Relaxed point defects in Li7TaO6 (R3)

Each is one defect in a periodic cell, named by the atoms that it adds and removes. Nearby atoms may have rearranged, and its site needn't be the most stable one. Unless it was free, the lattice is the bulk crystal's, which may come from another functional.

One interstitial Cu atom (CuLi7O6Ta, net moment 1 μB), relaxed in r2SCAN with the lattice free:
15
Lattice="2.6969 4.7102 -0.0232 2.8525 -4.801 0.0256 -0.0543 3.1985 -5.2297" pbc="T T T"
Li 0.323 2.759 -5.044
Ta 2.887 1.453 -4.851
Li 2.711 4.731 -4.672
O 1.133 1.563 -3.675
O 3.959 0.118 -3.485
O 3.554 2.881 -3.493
Cu 2.248 -0.63 -3.361
Li 4.957 1.588 -2.918
Li 1.754 3.204 -2.913
Li 1.283 1.283 -1.598
Li 3.661 2.988 -1.563
Li 3.866 0.084 -1.4
O 2.24 -3.068 -0.956
O 1.852 3.073 -0.83
O 2.052 -0.231 -0.724

F in place of one O atom (FLi42O35Ta6, charge -1), loosely relaxed in r2SCAN:
84
Lattice="-2.7582 7.9621 -4.8583 -5.5163 6.3697 4.8583 5.5163 6.3697 4.8583" pbc="T T T"
O -2.062 9.716 -3.464
Li -1.067 8.213 -2.98
Li -3.863 9.206 -2.956
Li -1.545 6.287 -1.501
Li -1.949 9.876 -1.522
Li -4.207 11.11 -1.39
O -1.016 4.482 -0.973
O -1.13 8.141 -1.001
O -3.74 9.278 -1
O -0.678 11.238 -1.024
O -3.864 12.949 -0.959
Li 0.002 9.607 0.004
Li -2.744 14.314 0.001
Ta -0.045 3.134 0.227
Ta -2.756 7.981 0.208
Ta -0.018 12.723 0.186
Ta -5.504 12.754 0.197
O 1.009 4.62 1.296
O 0.728 11.278 1.347
O -1.969 6.599 1.379
O -4.345 8.007 1.371
O 1.17 8.015 1.382
O -1.93 9.356 1.374
O -4.759 11.337 1.374
O -7.117 12.771 1.381
O -1.616 12.785 1.369
O 0.841 13.999 1.415
O -4.705 14.117 1.406
O -2.029 16.099 1.365
Li -0.808 5.192 1.739
Li 2.131 3.163 1.816
Li 2.132 12.659 1.847
Li -1.011 14.615 1.842
Li -3.821 6.135 1.882
Li 1.727 6.161 1.882
Li -0.625 7.992 1.88
Li -3.815 9.831 1.907
Li 1.737 9.821 1.87
Li -6.599 10.9 1.906
Li -1.113 10.924 1.885
Li -3.408 12.716 1.888
Li -3.857 15.694 1.864
Li 0.704 4.529 3.239
Li -1.904 6.661 3.336
Li 3.62 6.66 3.349
Li 0.813 11.446 3.328
Li -1.912 16.237 3.329
Li -4.304 17.443 3.335
Li -4.304 7.929 3.374
Li 1.219 7.884 3.366
Li 3.438 9.256 3.442
Li -2.079 9.367 3.387
Li -4.696 11.442 3.438
Li -1.563 12.664 3.363
Li -4.824 14.143 3.362
Li 0.691 14.072 3.392
O 1.586 9.745 3.82
O -3.442 12.877 3.848
O -1.126 14.509 3.843
O -0.624 17.621 3.815
O -3.708 6.108 3.86
O 1.812 6.111 3.865
O -0.679 8.07 3.854
O -3.86 9.77 3.87
O -0.964 10.909 3.874
O 2.088 12.829 3.865
O -3.714 15.687 3.858
O -3.886 19.257 3.856
Li 2.731 11.194 4.806
Li -0.012 15.938 4.844
Li -2.855 11.165 4.903
Ta 0.001 9.561 5.052
Ta -2.749 14.351 5.051
F 3.431 8.726 5.625
O -1.586 9.6 6.239
O 0.866 10.914 6.228
O -1.975 12.948 6.214
O -1.914 15.715 6.214
Li 2.193 9.521 6.695
Li -1.035 11.424 6.704
Li -0.616 14.314 6.728
Li 0.717 10.918 8.203
O -0.636 14.36 8.617
Li 0 12.757 9.66

F in place of one O atom (FLi42O35Ta6, atomic moments summing to 0.8 μB), loosely relaxed in r2SCAN:
84
Lattice="-2.7582 7.9621 -4.8583 -5.5163 6.3697 4.8583 5.5163 6.3697 4.8583" pbc="T T T"
O -2.043 9.773 -3.422
Li -1.065 8.244 -2.999
Li -3.812 9.263 -2.959
Li -1.534 6.272 -1.507
Li -1.911 9.861 -1.475
Li -4.293 11.043 -1.389
O -0.984 4.486 -0.955
O -1.13 8.113 -1.014
O -3.725 9.282 -0.997
O -0.675 11.238 -0.983
O -3.894 12.887 -1.021
Li 0.018 9.556 0.015
Ta 0.142 3.15 0.104
Ta -2.76 7.944 0.179
Ta -0.004 12.736 0.193
Ta -5.53 12.754 0.19
O -2.007 6.524 1.349
O -4.363 7.996 1.344
O -1.906 9.308 1.346
O 0.917 4.566 1.391
O 1.164 8.012 1.375
O -4.763 11.339 1.362
O 0.76 11.319 1.368
O -7.119 12.786 1.374
O -1.609 12.78 1.369
O -4.682 14.113 1.356
O 0.836 14.096 1.377
O -1.997 16.111 1.376
F -1.694 3.148 1.512
Li -0.924 5.06 1.693
Li -0.621 7.92 1.847
Li -3.783 9.83 1.816
Li -1.101 10.909 1.842
Li 2.133 3.192 1.91
Li -3.857 6.131 1.865
Li 1.677 6.137 1.876
Li 1.749 9.821 1.862
Li -6.61 10.902 1.862
Li -3.395 12.715 1.854
Li 2.126 12.703 1.852
Li -1.048 14.592 1.862
Li -3.851 15.693 1.861
Li 0.699 4.564 3.33
Li -1.909 6.636 3.312
Li 3.585 6.649 3.317
Li -4.317 7.878 3.316
Li -2.039 9.33 3.313
Li 0.817 11.434 3.315
Li -4.677 11.471 3.334
Li -1.551 12.646 3.346
Li -4.824 14.122 3.338
Li 1.232 7.884 3.352
Li 3.485 9.301 3.373
Li 0.684 14.095 3.36
Li -1.937 16.211 3.363
Li -4.297 17.431 3.362
O -3.722 6.109 3.849
O 4.811 7.982 3.794
O -0.666 8.053 3.844
O -3.818 9.75 3.761
O -0.954 10.876 3.847
O -3.443 12.85 3.837
O 2.076 12.826 3.833
O -1.133 14.487 3.844
O -3.895 19.263 3.85
O 1.798 6.107 3.865
O 1.641 9.719 3.862
O -3.729 15.661 3.85
O -0.689 17.608 3.861
Li -0.007 6.36 4.843
Li 5.468 6.384 4.805
Li 2.664 11.204 4.79
Li -2.783 11.162 4.882
Li -0.056 15.883 4.879
Ta -0.007 9.549 5.041
Ta -2.765 14.327 5.04
O -1.594 9.596 6.229
O 0.849 10.915 6.223
O -2.005 12.905 6.199
O -1.902 15.688 6.206
Li -1.036 11.407 6.712
Li -0.638 14.273 6.714
Li 2.049 9.529 6.78
Li 0.684 10.931 8.22

F in place of one O atom (FLi91O77Ta13, charge +1), loosely relaxed in r2SCAN:
182
Lattice="-2.7582 11.147 4.8583 11.0326 -3.1848 4.8583 8.2745 7.9621 -4.8583" pbc="T T T"
Li 7.641 6.334 -2.989
Li 9.989 8.239 -2.994
Li 7.24 9.267 -2.954
Li 3.51 2.968 -1.554
Li 6.353 5.082 -1.506
Li 11.869 5.086 -1.5
Li 3.983 6.305 -1.536
Li 9.492 6.294 -1.511
Li 15.015 6.301 -1.514
Li 6.211 7.732 -1.494
Li 11.727 7.747 -1.511
Li 9.126 9.857 -1.465
Li 8.956 12.522 -1.467
Li 6.349 14.63 -1.508
Li 6.745 11.034 -1.343
O 7.143 3.354 -0.997
O 4.559 4.522 -1.017
O 10.068 4.515 -0.994
O 7.604 6.464 -0.999
O 13.126 6.475 -0.999
O 4.386 8.122 -0.998
O 9.903 8.128 -0.999
O 7.317 9.282 -0.999
O 12.831 9.294 -1.002
O 4.835 11.242 -0.994
O 10.358 11.246 -0.986
O 7.13 12.896 -1.019
Li 8.269 4.785 0
Li 13.801 4.782 -0.004
Li 2.896 4.852 0.028
Li 5.479 9.511 0.029
Li 11.038 9.555 0.011
Li 8.266 14.338 0.004
Li 5.506 19.06 -0.003
Ta 5.515 3.19 0.193
Ta 11.027 3.194 0.19
Ta 2.754 7.954 0.196
Ta 8.277 7.951 0.204
Ta 13.79 7.967 0.189
Ta 5.502 12.754 0.206
Ta 11.031 12.75 0.208
O 3.588 -0.227 1.368
O 0.742 1.818 1.393
O 6.26 1.778 1.366
O 11.781 1.782 1.393
O 9.435 3.222 1.389
O 14.951 3.248 1.362
O 3.897 3.257 1.362
O 0.777 4.517 1.394
O 6.35 4.547 1.375
O 11.869 4.552 1.373
O 17.401 4.558 1.369
O 3.502 6.521 1.361
O 9.031 6.547 1.377
O 14.559 6.569 1.381
O 1.156 7.998 1.371
O 6.671 8.007 1.371
O 12.202 8.02 1.374
O 3.605 9.305 1.372
O 9.115 9.319 1.373
O 14.66 9.336 1.364
O 6.277 11.333 1.36
O 11.789 11.338 1.377
O 3.913 12.789 1.379
O 9.427 12.792 1.375
O 6.354 14.104 1.372
O 11.866 14.108 1.378
O 3.515 16.119 1.369
O 9.022 16.114 1.38
O 6.664 17.577 1.364
F 17.655 7.946 1.491
Li 9.926 1.359 1.836
Li 13.168 3.172 1.844
Li 7.237 0.272 1.86
Li 4.402 1.366 1.851
Li 2.133 3.192 1.937
Li 7.643 3.161 1.861
Li 4.492 5.043 1.894
Li 9.988 5.037 1.873
Li 15.518 5.055 1.863
Li 1.645 6.122 1.87
Li 7.179 6.131 1.871
Li 12.705 6.134 1.862
Li 4.886 7.908 1.873
Li 10.41 7.93 1.863
Li 15.857 7.937 1.925
Li 1.718 9.814 1.865
Li 7.233 9.822 1.862
Li 12.762 9.836 1.861
Li 4.425 10.904 1.863
Li 9.937 10.911 1.865
Li 15.442 10.934 1.888
Li 2.13 12.698 1.857
Li 7.643 12.71 1.867
Li 13.16 12.719 1.87
Li 4.468 14.609 1.873
Li 9.985 14.605 1.871
Li 7.173 15.694 1.866
Li 6.327 1.897 3.318
Li 11.878 1.956 3.318
Li 11.733 4.566 3.346
Li 12.261 7.875 3.348
Li 6.352 11.448 3.347
Li 8.978 -0.208 3.366
Li 3.983 3.111 3.371
Li 9.484 3.104 3.371
Li 6.211 4.561 3.36
Li 3.584 6.67 3.355
Li 9.116 6.668 3.352
Li 14.621 6.66 3.371
Li 1.215 7.878 3.355
Li 6.736 7.885 3.356
Li 3.453 9.332 3.355
Li 8.97 9.333 3.352
Li 14.483 9.342 3.363
Li 0.846 11.44 3.352
Li 11.867 11.457 3.355
Li 3.974 12.658 3.357
Li 9.492 12.662 3.354
Li 15.009 12.67 3.359
Li 6.21 14.111 3.356
Li 11.73 14.121 3.354
O 12.708 0.15 3.822
O 7.586 3.286 3.844
O 12.663 9.72 3.85
O -0.962 10.882 3.846
O 10.37 -1.481 3.885
O 7.161 0.182 3.863
O 13.123 3.272 3.852
O 4.385 4.949 3.867
O 9.904 4.935 3.863
O 1.791 6.102 3.857
O 7.315 6.109 3.859
O 12.831 6.098 3.86
O -0.677 8.056 3.858
O 4.841 8.061 3.861
O 10.366 8.054 3.853
O 1.627 9.718 3.858
O 7.144 9.725 3.86
O 4.556 10.885 3.855
O 10.071 10.884 3.865
O 15.58 10.891 3.866
O 2.082 12.841 3.854
O 7.6 12.839 3.865
O 13.117 12.847 3.859
O 9.903 14.501 3.867
O 15.423 14.509 3.85
O 12.834 15.676 3.855
O 10.075 1.302 3.959
Li 8.125 1.688 4.84
Li 8.264 11.142 4.845
Ta 11.198 -0.007 4.946
Li 5.51 6.378 4.863
Li 11.037 6.356 4.852
Li 2.755 11.149 4.861
Li 13.777 11.16 4.863
Ta 11.042 9.544 5.036
Ta 5.508 9.558 5.049
Ta 13.793 14.343 5.045
Ta 8.265 4.784 5.052
Ta -0.003 9.551 5.051
O 9.01 3.347 6.218
O 6.672 4.832 6.233
O 9.115 6.127 6.229
O 11.795 8.143 6.226
O 6.274 8.151 6.23
O 3.913 9.611 6.229
O 9.439 9.601 6.227
O 6.357 10.912 6.245
O 11.884 10.917 6.214
Li 10.023 11.432 6.637
Li 9.993 1.871 6.704
Li 10.399 4.735 6.718
Li 7.233 6.642 6.721
Li 4.419 7.733 6.72
Li 9.956 7.701 6.698
Li 2.126 9.529 6.719
Li 7.642 9.518 6.689
Li 12.703 12.516 6.704
Li 9.513 9.407 8.136
Li 8.975 6.143 8.203
Li 6.349 8.266 8.199

F in place of one O atom (FLi42O35Ta6, charge +1), loosely relaxed in HSE06:
84
Lattice="-2.7582 7.9621 -4.8583 -5.5163 6.3697 4.8583 5.5163 6.3697 4.8583" pbc="T T T"
Li -1.065 8.24 -2.992
Li -3.793 9.251 -2.957
Li -1.542 6.275 -1.504
Li -1.905 9.862 -1.473
Li -4.292 11.023 -1.34
O -1.143 8.113 -1.006
O -3.717 9.27 -0.995
O -0.668 11.25 -0.998
O -3.91 12.885 -1.013
O -0.959 4.472 -0.913
Li 0.017 9.558 -0.005
Ta 0.156 3.171 0.083
Ta -2.759 7.941 0.184
Ta 0.001 12.748 0.184
Ta -5.533 12.755 0.199
O -1.923 9.307 1.349
O 0.757 11.332 1.346
O -1.593 12.795 1.349
O 0.734 1.817 1.386
O 0.768 4.507 1.377
O -2.016 6.534 1.359
O -4.359 7.999 1.362
O 1.164 7.998 1.358
O -4.766 11.347 1.379
O -7.117 12.78 1.377
O -4.694 14.107 1.357
O 0.847 14.101 1.36
O -2.006 16.119 1.368
F -1.661 3.165 1.481
Li -1.043 5.052 1.838
Li -0.619 7.921 1.841
Li -3.787 9.835 1.776
Li 1.719 9.818 1.848
Li -6.622 10.894 1.821
Li -1.101 10.909 1.819
Li -3.377 12.735 1.839
Li 2.146 3.195 1.922
Li -3.848 6.111 1.858
Li 1.643 6.109 1.85
Li 2.127 12.701 1.857
Li -1.045 14.606 1.852
Li -3.858 15.69 1.853
Li -1.912 6.661 3.349
Li 3.574 6.662 3.326
Li -4.28 7.815 3.276
Li 1.225 7.88 3.334
Li -2.01 9.331 3.299
Li 0.807 11.436 3.3
Li -4.668 11.508 3.312
Li -1.533 12.667 3.314
Li -4.825 14.121 3.341
Li 0.68 4.554 3.374
Li 3.462 9.331 3.359
Li 0.684 14.093 3.354
Li -1.939 16.21 3.359
Li -4.283 17.434 3.365
O 1.796 6.096 3.842
O -0.663 8.061 3.85
O -3.854 9.695 3.825
O -0.953 10.875 3.835
O -3.427 12.833 3.846
O 2.078 12.83 3.844
O -3.889 19.282 3.848
O -3.728 6.097 3.857
O 4.854 8.068 3.879
O 1.632 9.722 3.854
O -1.142 14.49 3.85
O -3.72 15.647 3.857
O -0.679 17.609 3.876
Li 5.478 6.337 4.833
Li 0.012 6.378 4.833
Li 2.606 11.213 4.802
Li -2.616 11.223 4.866
Li -0.067 15.862 4.855
Ta 0 9.55 5.039
Ta -2.767 14.316 5.044
O -1.594 9.623 6.211
O 0.863 10.906 6.212
O -2.012 12.894 6.204
O -1.909 15.663 6.228
Li -1.02 11.414 6.731
Li -0.635 14.272 6.691
Li 2.06 9.519 6.784
Li 0.693 10.917 8.218

F in place of one O atom (FLi42O35Ta6, atomic moments summing to 0.8 μB), relaxed in HSE06:
84
Lattice="-2.7582 7.9621 -4.8583 -5.5163 6.3697 4.8583 5.5163 6.3697 4.8583" pbc="T T T"
O -2.042 9.77 -3.428
Li -1.07 8.24 -2.999
Li -3.812 9.256 -2.964
Li -1.532 6.274 -1.505
Li -1.91 9.863 -1.48
Li -4.291 11.041 -1.384
O -1.137 8.115 -1.009
O -3.722 9.275 -0.997
O -0.672 11.244 -0.981
O -3.901 12.885 -1.01
O -0.985 4.484 -0.947
Li 0.015 9.556 0.003
Ta 0.126 3.15 0.111
Ta -2.758 7.95 0.181
Ta -0.005 12.738 0.193
Ta -5.53 12.753 0.195
O -2.004 6.534 1.346
O -4.352 7.994 1.337
O -1.907 9.304 1.345
O 0.901 4.565 1.388
O 1.172 8.014 1.374
O -4.764 11.342 1.361
O 0.759 11.33 1.364
O -7.111 12.78 1.374
O -1.599 12.779 1.368
O -4.684 14.105 1.354
O 0.832 14.092 1.373
O -1.999 16.119 1.374
F -1.691 3.15 1.512
Li -0.928 5.073 1.706
Li -3.789 9.831 1.82
Li -1.096 10.902 1.842
Li 2.131 3.203 1.904
Li -3.853 6.124 1.863
Li 1.679 6.129 1.874
Li -0.613 7.929 1.851
Li 1.742 9.826 1.862
Li -6.607 10.892 1.865
Li -3.387 12.717 1.853
Li 2.133 12.711 1.851
Li -1.054 14.596 1.861
Li -3.849 15.685 1.86
Li 0.698 4.565 3.328
Li -1.909 6.636 3.315
Li 3.588 6.654 3.32
Li -4.311 7.874 3.312
Li -2.042 9.33 3.318
Li 0.817 11.438 3.315
Li -4.673 11.465 3.336
Li -1.551 12.645 3.349
Li -4.825 14.121 3.338
Li 1.235 7.884 3.356
Li 3.49 9.296 3.376
Li 0.679 14.095 3.359
Li -1.938 16.215 3.365
Li -4.297 17.427 3.361
O 4.827 7.986 3.789
O -3.827 9.744 3.767
O 2.08 12.835 3.838
O -3.442 12.852 3.841
O -1.143 14.489 3.848
O -3.718 6.1 3.852
O 1.801 6.102 3.868
O -0.661 8.058 3.853
O 1.636 9.721 3.867
O -0.949 10.872 3.852
O -3.725 15.653 3.856
O -0.685 17.616 3.866
O -3.902 19.26 3.852
Li -0.006 6.359 4.833
Li 2.661 11.209 4.776
Li -2.791 11.156 4.871
Li -0.057 15.883 4.869
Ta -0.01 9.55 5.043
Ta -2.766 14.322 5.046
O -1.59 9.591 6.226
O 0.843 10.912 6.22
O -2.007 12.909 6.196
O -1.906 15.682 6.203
Li -1.047 11.406 6.71
Li -0.629 14.273 6.713
Li 2.049 9.535 6.782
Li 0.681 10.929 8.221
Li -0.051 12.755 9.645

F in place of one O atom (FLi42O35Ta6, charge -1), loosely relaxed in HSE06:
84
Lattice="-2.7582 7.9621 -4.8583 -5.5163 6.3697 4.8583 5.5163 6.3697 4.8583" pbc="T T T"
O -2.061 9.719 -3.467
Li -1.075 8.213 -2.982
Li -3.857 9.194 -2.955
Li -1.543 6.285 -1.499
Li -1.946 9.879 -1.525
Li -4.201 11.111 -1.405
O -1.016 4.472 -0.982
O -1.137 8.142 -0.999
O -3.733 9.274 -0.991
O -0.674 11.244 -1.018
O -3.869 12.949 -0.944
Li 0.003 9.611 -0.006
Li -2.739 14.313 -0.01
Ta -0.053 3.138 0.237
Ta -2.754 7.984 0.212
Ta -0.018 12.721 0.189
Ta -5.506 12.751 0.2
O 1.002 4.615 1.295
O 0.725 11.28 1.345
O -1.964 6.609 1.379
O -4.34 8.008 1.367
O 1.177 8.014 1.38
O -1.931 9.353 1.371
O -4.761 11.34 1.372
O -7.112 12.768 1.375
O -1.608 12.783 1.368
O 0.841 13.992 1.419
O -4.712 14.113 1.401
O -2.031 16.103 1.363
Li -0.812 5.188 1.724
Li 2.133 3.175 1.81
Li 2.136 12.661 1.846
Li -1.013 14.618 1.842
Li -3.817 6.13 1.882
Li 1.726 6.151 1.879
Li -0.619 7.999 1.883
Li -3.822 9.833 1.914
Li 1.731 9.821 1.871
Li -6.597 10.889 1.904
Li -1.111 10.917 1.886
Li -3.403 12.719 1.886
Li -3.854 15.688 1.861
Li 0.704 4.527 3.233
Li -1.903 6.661 3.339
Li 0.812 11.445 3.331
Li -1.913 16.237 3.329
Li -4.303 17.442 3.335
Li 3.621 6.667 3.351
Li -4.306 7.937 3.381
Li 1.221 7.881 3.368
Li 3.436 9.251 3.446
Li -2.09 9.368 3.394
Li -4.697 11.441 3.447
Li -1.562 12.662 3.366
Li -4.826 14.141 3.362
Li 0.691 14.07 3.397
O 1.58 9.744 3.825
O -3.438 12.885 3.849
O -1.131 14.509 3.847
O -0.619 17.628 3.822
O -3.707 6.1 3.865
O 1.816 6.103 3.87
O -0.677 8.076 3.858
O -3.872 9.776 3.876
O -0.963 10.9 3.879
O 2.095 12.834 3.874
O -3.714 15.679 3.861
O -3.895 19.258 3.858
Li 2.736 11.192 4.796
Li -0.008 15.94 4.831
Li -2.871 11.162 4.896
Ta -0.002 9.561 5.054
Ta -2.751 14.351 5.053
F 3.455 8.735 5.641
O -1.584 9.598 6.238
O 0.861 10.909 6.226
O -1.979 12.953 6.211
O -1.919 15.713 6.205
Li 2.203 9.528 6.693
Li -1.046 11.425 6.701
Li -0.613 14.319 6.729
Li 0.715 10.917 8.2
O -0.634 14.367 8.615
Li -0.003 12.765 9.641
